Relaxed structures from a DFT study of the aqueous cleavage of the Ga-P bond of GaCl2(H2O)-PH2 (a cluster model of GaP) by water; 3 further explicit waters, hydrolysis

They can include metastable forms and fragments. Learned potentials proposed many of the starting structures.

The reactants' complex (2 Cl, 1 Ga, 12 H, 5 O and 1 P atoms, singlet), relaxed in B3LYP-D4 in a continuum of water:
21
pbc="F F F"
O -0.036 1.51 -0.211
Ga 1.113 1.023 -1.715
Cl 2.614 2.677 -1.679
Cl 2.19 -0.835 -0.989
P -0.084 0.694 -3.687
O 1.016 1.325 2.157
O 0.284 -1.187 2.881
O -2.128 -0.066 -0.17
O -0.449 -2.156 0.383
H -0.876 0.947 -0.183
H 0.392 1.458 0.711
H -0.854 1.878 -3.514
H -1.039 -0.146 -3.049
H 1.984 1.336 2.105
H 0.78 0.409 2.463
H -0.029 -1.603 2.044
H -0.488 -1.185 3.467
H -1.645 -0.914 -0.022
H -2.468 -0.123 -1.077
H 0.347 -1.943 -0.143
H -0.624 -3.097 0.227

The products' complex (2 Cl, 1 Ga, 12 H, 5 O and 1 P atoms, singlet), relaxed in B3LYP-D4 in a continuum of water:
21
pbc="F F F"
O 0.535 0.839 -0.709
Ga 1.132 -0.668 0.315
Cl -0.64 -1.776 1.032
Cl 2.315 0.148 1.987
P -1.549 0.838 3.489
O -0.672 0.16 -2.885
O -0.861 2.558 0.653
O 0.734 -2.119 -3.182
O 2.12 -1.605 -0.923
H 0.022 0.599 -1.562
H -0.006 1.526 -0.194
H -2.549 -0.166 3.462
H -1.968 1.42 4.714
H -0.215 -0.702 -3.083
H -1.601 -0.068 -2.728
H -0.343 3.343 0.894
H -1.079 2.127 1.508
H 1.294 -1.982 -2.371
H -0.538 0.024 4.053
H 2.519 -2.402 -0.542
H 1.353 -2.095 -3.928

An intermediate (2 Cl, 1 Ga, 12 H, 5 O and 1 P atoms, singlet), relaxed in B3LYP-D4 in a continuum of water:
21
pbc="F F F"
O -1.807 0.481 -0.138
Ga -0.502 -1.105 0.072
Cl -0.867 -1.151 2.288
Cl -1.767 -2.411 -1.245
P 1.134 -3.13 0.407
O 1.395 2.089 0.874
O -1.213 2.449 1.536
O -0.662 1.49 -2.405
O 0.835 -0.045 -0.706
H -1.644 1.207 0.539
H -1.634 0.91 -1.014
H 1.777 -3.713 -0.705
H 0.504 -4.263 0.958
H 1.245 1.318 0.265
H 1.734 2.798 0.307
H -0.233 2.4 1.382
H -1.337 2.214 2.468
H 0.053 0.949 -1.993
H 2.226 -2.992 1.288
H 1.638 -0.534 -0.939
H -0.875 1.04 -3.238

A reactant or product on its own (2 Cl, 1 Ga, 4 H, 1 O and 1 P atoms, singlet), relaxed in B3LYP-D4 in a continuum of water:
9
pbc="F F F"
O 1.525 0.28 0.326
Ga -0.293 0.586 -0.569
P -1.892 -0.969 0.095
Cl 0.382 0.533 -2.691
Cl -0.582 2.704 0.054
H 1.925 -0.589 0.137
H 1.51 0.359 1.298
H -1.016 -2.069 -0.121
H -1.558 -0.834 1.471
